Relaxed structures: Pbam PbZrO3(001) on C2/m Ga2O3(100)

1 cell of PbZrO3(001) on 4 of Ga2O3(100), with [100] along [001]; the film is strained by +3.0% and −1.2% in the plane and −0.6% along its normal. The learned potential PET-MAD placed the film on the substrate, for up to three pairs of terminations. DFT then relaxed up to 6 Å on each side of the interface, with the rest of the substrate held and the rest of the film rigid, and the same atoms of each slab alone.

The interface (64 Ga, 168 O, 24 Pb and 24 Zr atoms), relaxed in r2SCAN+rVV10:
280
Lattice="0 5.807 0 -12.1587 0 0 0 0 60.48" pbc="T T F"
O -10.641 1.219 6.851
O -7.601 1.219 6.851
O -4.562 1.219 6.851
O -1.522 1.219 6.851
O -10.639 4.522 6.869
O -7.599 4.522 6.869
O -4.56 4.522 6.869
O -1.52 4.522 6.869
Ga -9.121 5.777 7.128
Ga -6.081 5.777 7.128
Ga -3.042 5.777 7.128
Ga -0.002 5.777 7.128
Ga -10.639 2.866 7.728
Ga -7.6 2.866 7.728
Ga -4.56 2.866 7.728
Ga -1.52 2.866 7.728
O -9.12 2.854 8.79
O -6.08 2.854 8.79
O -3.04 2.854 8.79
O 0 2.854 8.79
O -9.119 5.8 9.018
O -6.079 5.8 9.018
O -3.04 5.8 9.018
O 0 5.8 9.018
Ga -10.639 5.769 10.033
Ga -7.599 5.769 10.033
Ga -4.559 5.769 10.033
Ga -1.52 5.769 10.033
Ga -9.121 2.958 10.739
Ga -6.081 2.958 10.739
Ga -3.042 2.958 10.739
Ga -0.002 2.958 10.739
O -10.64 1.573 10.943
O -7.6 1.573 10.943
O -4.561 1.573 10.943
O -1.521 1.573 10.943
O -10.641 4.153 10.874
O -7.601 4.153 10.874
O -4.561 4.153 10.874
O -1.522 4.153 10.874
O -9.119 2.749 12.762
O -6.079 2.749 12.762
O -3.04 2.749 12.762
O 0 2.749 12.762
O -9.119 0.141 12.851
O -6.079 0.141 12.851
O -3.04 0.141 12.851
O 0 0.141 12.851
Ga -10.639 1.353 12.93
Ga -7.599 1.353 12.93
Ga -4.559 1.353 12.93
Ga -1.52 1.353 12.93
Ga -9.119 4.341 13.738
Ga -6.079 4.341 13.738
Ga -3.04 4.341 13.738
Ga 0 4.341 13.738
O -10.639 4.299 14.777
O -7.599 4.299 14.777
O -4.559 4.299 14.777
O -1.52 4.299 14.777
O -10.639 1.485 14.861
O -7.599 1.485 14.861
O -4.559 1.485 14.861
O -1.52 1.485 14.861
Ga -9.119 1.442 15.899
Ga -6.079 1.442 15.899
Ga -3.04 1.442 15.899
Ga 0 1.442 15.899
Ga -10.639 4.431 16.707
Ga -7.599 4.431 16.707
Ga -4.559 4.431 16.707
Ga -1.52 4.431 16.707
O -9.119 5.643 16.787
O -6.079 5.643 16.787
O -3.04 5.643 16.787
O 0 5.643 16.787
O -9.119 3.035 16.875
O -6.079 3.035 16.875
O -3.04 3.035 16.875
O 0 3.035 16.875
O -10.639 4.206 18.704
O -7.599 4.206 18.704
O -4.559 4.206 18.704
O -1.52 4.206 18.704
O -10.639 1.599 18.792
O -7.599 1.599 18.792
O -4.559 1.599 18.792
O -1.52 1.599 18.792
Ga -9.119 2.811 18.872
Ga -6.079 2.811 18.872
Ga -3.04 2.811 18.872
Ga 0 2.811 18.872
Ga -10.639 5.799 19.68
Ga -7.599 5.799 19.68
Ga -4.559 5.799 19.68
Ga -1.52 5.799 19.68
O -9.119 5.756 20.718
O -6.079 5.756 20.718
O -3.04 5.756 20.718
O 0 5.756 20.718
O -9.119 2.943 20.802
O -6.079 2.943 20.802
O -3.04 2.943 20.802
O 0 2.943 20.802
Ga -10.639 2.9 21.841
Ga -7.599 2.9 21.841
Ga -4.559 2.9 21.841
Ga -1.52 2.9 21.841
Ga -9.119 0.081 22.649
Ga -6.079 0.081 22.649
Ga -3.04 0.081 22.649
Ga 0 0.081 22.649
O -10.639 1.293 22.729
O -7.599 1.293 22.729
O -4.559 1.293 22.729
O -1.52 1.293 22.729
O -10.639 4.492 22.817
O -7.599 4.492 22.817
O -4.559 4.492 22.817
O -1.52 4.492 22.817
O -9.11 5.671 24.638
O -6.089 5.666 24.644
O -3.03 5.656 24.636
O -0.012 5.668 24.645
O -9.107 3.081 24.707
O -6.09 3.065 24.73
O -3.034 3.065 24.716
O -0.011 3.068 24.719
Ga -10.641 4.266 24.808
Ga -7.596 4.284 24.819
Ga -4.562 4.26 24.81
Ga -1.52 4.274 24.816
Ga -9.068 1.472 25.57
Ga -6.133 1.457 25.608
Ga -2.994 1.451 25.576
Ga -0.054 1.461 25.598
O -4.552 1.4 26.533
O -10.631 1.46 26.521
O -7.615 1.443 26.687
O -1.534 1.429 26.684
O -10.638 4.399 26.74
O -4.559 4.36 26.746
O -7.596 4.397 26.767
O -1.521 4.361 26.767
Ga -6.068 4.345 27.801
Ga -3.049 4.289 27.784
Ga -12.147 4.387 27.795
Ga -9.127 4.442 27.782
Ga -4.543 1.357 28.373
Ga -10.618 1.558 28.357
O -6.041 2.693 28.65
O -12.117 0.221 28.663
O -9.168 0.24 28.75
O -6.068 0.154 28.728
O -3.08 2.671 28.733
O -12.148 2.761 28.7
O -9.142 2.826 28.723
O -3.058 0.087 28.753
Ga -1.521 1.443 28.752
Ga -7.606 1.47 28.766
O -1.428 1.188 30.844
O -7.528 1.734 30.833
Pb -7.74 4.106 30.954
Pb -1.702 4.654 30.951
O -5.399 4.008 31.108
O -11.5 4.731 31.123
Pb -11.18 1.126 31.158
Pb -5.113 1.808 31.206
O -9.166 3.165 32.733
O -3.153 5.629 32.712
O -9.633 0.214 32.805
O -3.468 2.779 32.779
Zr -7.981 1.383 32.946
Zr -1.894 1.533 32.958
Zr -10.921 4.242 32.976
Zr -4.842 4.482 32.978
O -0.256 2.811 33.091
O -6.467 5.778 33.081
O -6.332 2.795 33.327
O -0.335 0.003 33.399
Pb -11.051 1.137 35.017
O -2.215 1.307 35.007
O -8.281 1.607 35
Pb -7.904 4.047 34.999
O -4.561 4.19 35.029
O -10.601 4.512 35.034
Pb -1.793 4.68 35.014
Pb -4.975 1.774 35.055
O -0.347 0.005 36.657
O -6.431 2.91 36.657
O -6.423 0.005 36.874
O -0.35 2.911 36.856
Zr -7.943 1.389 37.051
Zr -1.856 1.527 37.051
Zr -10.994 4.288 37.052
Zr -4.905 4.423 37.052
O -9.593 0.177 37.327
O -3.522 2.724 37.316
O -9.337 3.081 37.322
O -3.254 5.632 37.326
Pb -10.889 1.198 39.089
O -1.506 1.176 39.09
Pb -4.841 1.699 39.094
O -7.584 1.751 39.09
Pb -7.995 4.106 39.088
O -5.269 4.059 39.09
O -11.351 4.641 39.09
Pb -1.951 4.621 39.093
O -9.598 0.182 40.855
O -3.519 2.729 40.862
O -9.334 3.084 40.86
O -3.256 5.635 40.853
Zr -7.944 1.39 41.13
Zr -1.856 1.526 41.131
Zr -10.993 4.287 41.13
Zr -4.906 4.423 41.129
O -6.426 0.002 41.306
O -0.345 2.906 41.323
O -0.349 0.002 41.524
O -6.427 2.907 41.524
Pb -11.02 1.158 43.16
O -2.258 1.289 43.163
O -8.319 1.591 43.163
Pb -4.966 1.739 43.167
Pb -7.869 4.075 43.163
O -4.536 4.22 43.163
O -10.599 4.527 43.163
Pb -1.82 4.656 43.167
O -0.347 0.005 44.802
O -6.431 2.91 44.803
O -6.423 0.005 45.019
O -0.35 2.911 45.002
Zr -7.943 1.389 45.197
Zr -1.856 1.527 45.197
Zr -10.994 4.288 45.197
Zr -4.905 4.423 45.198
O -9.593 0.177 45.472
O -3.522 2.724 45.461
O -9.337 3.081 45.467
O -3.254 5.632 45.472
Pb -10.889 1.198 47.234
O -1.506 1.176 47.236
Pb -4.841 1.699 47.239
O -7.584 1.751 47.236
Pb -7.995 4.106 47.234
O -5.269 4.059 47.236
O -11.351 4.641 47.236
Pb -1.951 4.621 47.239
O -9.598 0.182 49.001
O -3.519 2.729 49.008
O -9.334 3.084 49.005
O -3.256 5.635 48.999
Zr -7.95 1.408 49.273
Zr -1.877 1.511 49.266
Zr -10.974 4.305 49.265
Zr -4.901 4.408 49.272
O -6.431 5.804 49.432
O -0.345 2.906 49.463
O -0.347 0.002 49.739
O -6.426 2.905 49.741
O -8.27 1.438 51.331
O -2.193 1.443 51.328
O -10.651 4.365 51.327
O -4.589 4.365 51.331
Pb -11.204 1.276 51.45
Pb -5.114 1.642 51.494
Pb -7.726 4.187 51.481
Pb -1.646 4.545 51.462
O -0.342 0.005 52.982
O -6.428 2.908 52.991
O -6.422 0.004 53.221
O -0.348 2.909 53.22
Zr -8.086 1.355 53.259
Zr -1.995 1.554 53.253
Zr -10.851 4.262 53.252
Zr -4.769 4.464 53.26
O -9.543 0.017 53.587
O -9.38 2.927 53.568
O -3.479 2.875 53.557
O -3.298 5.787 53.583

The strained slab of Pbam PbZrO3(001) alone (72 O, 24 Pb and 24 Zr atoms), relaxed in r2SCAN+rVV10:
120
Lattice="0 5.807 0 -12.1587 0 0 0 0 35.84" pbc="T T F"
Pb -11.203 1.191 6.636
Pb -5.122 1.721 6.632
Pb -7.739 4.097 6.638
Pb -1.662 4.623 6.635
O -1.349 1.031 6.684
O -7.424 1.884 6.683
O -5.434 3.936 6.682
O -11.517 4.786 6.683
O -9.729 0.33 8.372
O -3.662 2.574 8.377
O -9.217 3.231 8.373
O -3.126 5.478 8.376
O -6.426 0.011 8.636
Zr -7.986 1.426 8.619
Zr -1.908 1.491 8.619
O -0.364 2.92 8.637
Zr -10.956 4.329 8.619
Zr -4.878 4.394 8.618
O -0.349 0.014 9.129
O -6.438 2.917 9.129
Pb -11.053 1.151 10.694
O -2.247 1.299 10.675
O -8.32 1.612 10.675
Pb -4.969 1.762 10.694
Pb -7.886 4.058 10.698
O -4.543 4.205 10.675
O -10.623 4.522 10.675
Pb -1.811 4.667 10.69
O -0.353 0.008 12.317
O -6.437 2.913 12.317
O -6.429 0.008 12.534
O -0.356 2.913 12.517
Zr -7.949 1.392 12.712
Zr -1.863 1.53 12.712
Zr -11 4.29 12.712
Zr -4.912 4.426 12.713
O -9.6 0.18 12.987
O -3.529 2.727 12.976
O -9.344 3.083 12.982
O -3.26 5.635 12.987
Pb -10.896 1.201 14.749
Pb -8.002 4.109 14.749
O -1.512 1.179 14.751
Pb -4.847 1.702 14.755
O -7.59 1.753 14.751
O -5.276 4.062 14.751
O -11.358 4.644 14.751
Pb -1.957 4.624 14.754
O -9.605 0.185 16.515
O -3.525 2.731 16.523
O -9.34 3.087 16.52
O -3.263 5.638 16.514
Zr -7.95 1.393 16.79
Zr -1.863 1.529 16.791
Zr -10.999 4.29 16.79
Zr -4.912 4.425 16.789
O -6.432 0.004 16.966
O -0.352 2.909 16.983
O -0.356 0.005 17.185
O -6.434 2.91 17.184
Pb -11.027 1.161 18.82
O -2.264 1.292 18.824
O -8.325 1.593 18.823
Pb -4.972 1.742 18.827
Pb -7.875 4.078 18.823
O -4.543 4.222 18.823
O -10.606 4.529 18.823
Pb -1.826 4.658 18.827
O -0.353 0.008 20.463
O -6.437 2.913 20.463
O -6.429 0.008 20.68
O -0.356 2.913 20.662
Zr -7.949 1.392 20.857
Zr -1.863 1.53 20.857
Zr -11 4.29 20.857
Zr -4.912 4.426 20.858
O -9.6 0.18 21.133
O -3.529 2.727 21.122
O -9.344 3.083 21.128
O -3.26 5.635 21.132
Pb -10.896 1.201 22.895
O -1.512 1.179 22.896
Pb -4.847 1.702 22.9
O -7.59 1.753 22.896
Pb -8.002 4.109 22.894
O -5.276 4.062 22.896
O -11.358 4.644 22.896
Pb -1.957 4.624 22.899
O -9.605 0.185 24.661
O -3.525 2.731 24.668
O -9.34 3.087 24.666
O -3.263 5.638 24.659
Zr -7.957 1.411 24.934
Zr -1.884 1.514 24.926
Zr -10.98 4.308 24.925
Zr -4.908 4.411 24.932
O -6.437 0 25.092
O -0.351 2.909 25.123
O -0.353 0.005 25.399
O -6.433 2.908 25.401
O -8.276 1.441 26.991
O -2.2 1.446 26.989
O -10.658 4.368 26.987
O -4.596 4.368 26.991
Pb -11.211 1.278 27.111
Pb -7.733 4.19 27.141
Pb -1.652 4.548 27.122
Pb -5.12 1.645 27.154
O -0.348 0.008 28.643
O -6.435 2.911 28.651
O -6.429 0.006 28.882
Zr -8.092 1.358 28.92
Zr -2.001 1.557 28.913
O -0.355 2.912 28.881
Zr -10.857 4.265 28.912
Zr -4.775 4.466 28.921
O -9.55 0.02 29.248
O -9.387 2.93 29.228
O -3.486 2.878 29.218
O -3.305 5.789 29.244
